Relaxed point defects in TaTlS3 (Pnma)

Each is one defect in a periodic cell, named by the atoms that it adds and removes. Nearby atoms may have rearranged, and its site needn't be the most stable one. Unless it was free, the lattice is the bulk crystal's, which may come from another functional.

P in place of one S atom (PS35Ta12Tl12, charge -1), relaxed in r2SCAN:
60
Lattice="-9.3388 -3.5194 0 0 -10.5581 0 0 0 14.4575" pbc="T T T"
S -2.861 -9.66 0.015
S -2.865 -2.643 0.017
Ta -7.764 -13.155 0.925
Ta -7.753 -9.724 0.924
Ta -7.913 -6.15 1.012
S -0.172 -7.923 1.393
S -0.197 -4.416 1.404
S -0.21 -0.875 1.416
Tl -4.593 -11.45 2.382
Tl -4.461 -7.935 2.447
Tl -4.447 -4.407 2.449
S -6.958 -2.659 3.046
S -6.962 -9.669 3.052
S -6.991 -6.163 3.06
S -2.324 -9.69 4.164
S -2.308 -6.17 4.168
S -2.306 -2.644 4.168
Tl -9.065 -11.453 4.666
Tl -9.075 -7.935 4.718
Tl -9.088 -4.399 4.705
S -4.874 -11.443 5.828
S -4.874 -7.92 5.818
S -4.87 -4.403 5.815
Ta -3.17 -9.693 6.23
Ta -3.159 -6.175 6.237
Ta -3.169 -2.651 6.229
S -7.545 -13.183 7.244
S -7.546 -9.677 7.241
S -1.771 -7.929 7.221
S -7.552 -6.149 7.238
S -1.778 -4.411 7.231
S -1.778 -0.889 7.227
Ta -6.171 -7.902 8.237
Ta -6.165 -4.377 8.238
Ta -6.15 -11.419 8.25
S -4.461 -9.67 8.67
S -4.463 -6.159 8.662
S -4.458 -2.644 8.671
Tl -0.258 -9.68 9.722
Tl -0.252 -6.159 9.718
Tl -0.269 -2.626 9.712
S -7.029 -11.431 10.313
S -7.049 -7.904 10.297
S -7.036 -4.395 10.3
S -2.417 -11.428 11.423
S -2.329 -7.92 11.393
S -2.341 -4.387 11.391
Tl -4.894 -6.157 11.993
Tl -5.009 -9.653 12.146
Tl -5.017 -2.65 12.139
S -9.125 -13.215 13.018
S -9.109 -9.675 13.027
S -9.132 -6.152 13.01
Ta -1.471 -7.904 13.464
Ta -1.481 -4.381 13.461
Ta -1.508 -0.867 13.467
P -6.34 -11.449 14.402
S -6.445 -7.894 14.434
S -2.869 -6.155 14.446
S -6.444 -4.444 14.441

P in place of one S atom (PS35Ta12Tl12, charge +1), loosely relaxed in r2SCAN:
60
Lattice="-9.3388 -3.5194 0 0 -10.5581 0 0 0 14.4575" pbc="T T T"
Ta -8.24 -9.233 0.721
Ta -8.159 -13.511 0.78
Ta -7.929 -6.117 0.977
S -0.154 -7.865 1.179
S -0.447 -4.234 1.462
S -0.444 -0.969 1.475
P -6.31 -11.976 1.759
Tl -3.421 -11.392 2.486
Tl -4.574 -7.984 2.451
S -6.877 -10.044 2.556
Tl -4.577 -4.377 2.56
S -7.22 -2.78 3.047
S -7.038 -6.251 3.061
S -2.281 -6.164 4.165
S -2.124 -2.747 4.248
S -2.06 -9.556 4.291
Tl -9.014 -11.375 4.888
Tl -9.03 -7.99 4.89
Tl -9.101 -4.458 5.004
S -4.77 -11.419 5.751
S -4.82 -7.928 5.792
S -4.83 -4.375 5.799
Ta -3.145 -6.154 6.22
Ta -3.096 -9.657 6.279
Ta -3.117 -2.639 6.272
S -7.496 -13.173 7.194
S -7.474 -9.663 7.205
S -7.505 -6.155 7.213
S -1.756 -7.874 7.287
S -1.756 -4.413 7.271
S -1.751 -0.88 7.308
Ta -6.125 -11.427 8.212
Ta -6.107 -7.904 8.234
Ta -6.142 -4.393 8.216
S -4.417 -9.672 8.661
S -4.44 -6.14 8.66
S -4.429 -2.634 8.654
Tl -0.257 -9.626 9.621
Tl -0.254 -6.128 9.574
Tl -0.2 -2.625 9.632
S -7.017 -11.413 10.26
S -7.015 -7.917 10.278
S -7.045 -4.361 10.267
S -2.309 -11.4 11.294
S -2.366 -4.403 11.308
S -2.267 -7.858 11.364
Tl -4.776 -9.613 11.812
Tl -4.871 -2.606 11.826
Tl -5.007 -6.129 11.972
S -9.129 -9.612 12.939
S -9.098 -13.177 12.957
S -9.136 -6.141 12.965
Ta -1.442 -0.897 13.35
Ta -1.555 -4.326 13.372
Ta -1.614 -7.883 13.534
S -2.922 -9.681 14.342
S -6.543 -7.835 14.338
S -2.944 -2.586 14.319
S -2.942 -6.093 14.391
S -6.48 -4.389 14.412

P in place of one S atom (PS35Ta12Tl12, charge +3), loosely relaxed in r2SCAN:
60
Lattice="-9.3388 -3.5194 0 0 -10.5581 0 0 0 14.4575" pbc="T T T"
Ta -8.243 -9.313 0.77
Ta -8.488 -13.216 0.893
Ta -7.794 -5.972 0.936
S -0.412 -7.8 1.388
S -0.362 -4.282 1.502
S -0.406 -1.007 1.489
P -6.368 -11.851 1.611
Tl -3.51 -11.437 2.588
S -6.866 -9.988 2.588
Tl -4.354 -7.95 2.637
Tl -4.459 -4.357 2.639
S -7.187 -13.221 2.952
S -6.987 -6.155 3.02
S -2.244 -6.154 4.155
S -2.054 -2.755 4.243
S -2.049 -9.583 4.258
Tl -8.967 -7.986 4.937
Tl -9.023 -11.381 4.981
Tl -9.053 -4.442 5.04
S -4.745 -11.444 5.72
S -4.808 -7.94 5.77
S -4.803 -4.383 5.777
Ta -3.127 -6.173 6.212
Ta -3.089 -9.687 6.255
Ta -3.076 -2.663 6.259
S -7.464 -13.187 7.18
S -7.451 -9.683 7.202
S -7.484 -6.171 7.203
S -1.749 -7.897 7.273
S -1.732 -4.435 7.262
S -1.728 -0.886 7.292
Ta -6.087 -11.443 8.205
Ta -6.095 -7.917 8.229
Ta -6.115 -4.405 8.205
S -4.394 -9.685 8.647
S -4.417 -6.158 8.647
S -4.398 -2.652 8.641
Tl -0.186 -9.646 9.531
Tl -0.187 -6.161 9.532
Tl -0.171 -2.642 9.601
S -7 -11.445 10.248
S -7.006 -7.927 10.276
S -7.037 -4.374 10.25
S -2.298 -11.42 11.268
S -2.364 -7.898 11.346
S -2.308 -4.431 11.289
Tl -4.888 -9.685 11.754
Tl -4.898 -2.64 11.778
Tl -5.001 -6.122 11.857
S -9.151 -13.131 12.988
S -9.144 -9.714 12.998
S -9.167 -6.14 13.032
Ta -1.537 -0.933 13.332
Ta -1.565 -4.382 13.36
Ta -1.694 -7.932 13.46
S -2.978 -9.721 14.343
S -2.955 -2.628 14.317
S -6.627 -7.845 14.379
S -2.972 -6.095 14.371
S -6.645 -4.206 14.438

P in place of one S atom (PS35Ta12Tl12, atomic moments summing to 0.5 μB), loosely relaxed in r2SCAN:
60
Lattice="-9.3388 -3.5194 0 0 -10.5581 0 0 0 14.4575" pbc="T T T"
S -2.879 -9.673 0.021
S -6.478 -4.421 0.01
Ta -7.889 -13.181 1.006
Ta -7.869 -9.639 1.009
Ta -7.875 -6.13 1.02
S -0.239 -4.385 1.436
S -0.25 -0.89 1.441
S -0.239 -7.906 1.45
Tl -4.288 -11.439 2.439
Tl -4.432 -7.898 2.438
Tl -4.444 -4.407 2.44
S -6.924 -13.154 3.021
S -6.908 -9.703 3.023
S -6.993 -6.152 3.082
S -2.318 -9.674 4.149
S -2.305 -6.159 4.151
S -2.293 -2.654 4.156
Tl -9.103 -11.447 4.72
Tl -9.098 -4.393 4.737
Tl -9.082 -7.944 4.787
S -4.876 -11.443 5.796
S -4.881 -7.914 5.798
S -4.877 -4.4 5.798
Ta -3.178 -9.688 6.223
Ta -3.175 -6.172 6.212
Ta -3.173 -2.651 6.22
S -7.544 -13.185 7.239
S -7.545 -9.673 7.236
S -1.78 -7.927 7.205
S -7.55 -6.147 7.242
S -1.78 -4.406 7.21
S -1.78 -0.883 7.206
Ta -6.145 -11.422 8.239
Ta -6.162 -7.904 8.232
Ta -6.155 -4.376 8.233
S -4.452 -9.672 8.645
S -4.448 -2.638 8.645
S -4.455 -6.157 8.653
Tl -0.235 -9.674 9.684
Tl -0.236 -6.162 9.687
Tl -0.23 -2.628 9.709
S -7.015 -11.43 10.304
S -7.033 -7.917 10.298
S -7.021 -4.38 10.299
S -2.409 -11.424 11.414
S -2.371 -7.937 11.406
S -2.348 -4.386 11.393
Tl -4.896 -6.147 11.937
Tl -4.998 -2.644 12.149
Tl -5.001 -9.654 12.154
S -9.131 -13.184 13.032
S -9.118 -9.698 13.019
S -9.136 -6.151 13.027
Ta -1.513 -7.921 13.467
Ta -1.479 -4.411 13.452
Ta -1.507 -0.893 13.452
P -6.434 -11.439 14.41
S -2.884 -6.142 14.446
S -6.481 -7.893 14.456
S -2.886 -2.642 14.454

P in place of one S atom (PS35Ta12Tl12, charge +2, atomic moments summing to 0.7 μB), loosely relaxed in r2SCAN:
60
Lattice="-9.3388 -3.5194 0 0 -10.5581 0 0 0 14.4575" pbc="T T T"
Ta -8.214 -13.431 0.805
Ta -8.247 -9.316 0.754
Ta -7.859 -6.111 0.981
S -0.214 -7.866 1.229
S -0.388 -4.267 1.484
S -0.393 -0.986 1.483
P -6.306 -11.985 1.798
Tl -3.425 -11.381 2.5
Tl -4.46 -7.971 2.53
S -6.845 -10.039 2.574
Tl -4.517 -4.341 2.636
S -6.999 -6.243 3.052
S -7.276 -2.76 3.068
S -2.286 -6.152 4.155
S -2.125 -2.742 4.241
S -2.049 -9.556 4.289
Tl -9.028 -11.36 4.927
Tl -9.033 -7.985 4.923
Tl -9.111 -4.461 5.039
S -4.775 -11.416 5.742
S -4.825 -7.927 5.784
S -4.836 -4.372 5.794
Ta -3.15 -6.153 6.218
Ta -3.103 -9.658 6.273
Ta -3.121 -2.637 6.268
S -7.496 -13.171 7.196
S -7.472 -9.661 7.212
S -7.504 -6.156 7.219
S -1.764 -7.871 7.282
S -1.759 -4.411 7.264
S -1.757 -0.879 7.307
Ta -6.119 -11.426 8.214
Ta -6.105 -7.904 8.241
Ta -6.144 -4.391 8.219
S -4.413 -9.671 8.661
S -4.437 -6.137 8.658
S -4.426 -2.635 8.651
Tl -0.228 -9.625 9.587
Tl -0.222 -6.132 9.551
Tl -0.185 -2.629 9.621
S -7.011 -11.419 10.265
S -7.009 -7.916 10.29
S -7.044 -4.36 10.273
S -2.304 -11.415 11.28
S -2.306 -7.869 11.348
S -2.35 -4.414 11.293
Tl -4.819 -9.642 11.789
Tl -4.88 -2.613 11.806
Tl -4.995 -6.129 11.924
S -9.125 -9.653 12.948
S -9.119 -13.165 12.964
S -9.14 -6.152 12.991
Ta -1.469 -0.911 13.333
Ta -1.551 -4.357 13.351
Ta -1.635 -7.903 13.489
S -2.928 -9.701 14.334
S -2.927 -2.611 14.321
S -6.571 -7.882 14.358
S -2.932 -6.095 14.389
S -6.527 -4.334 14.441
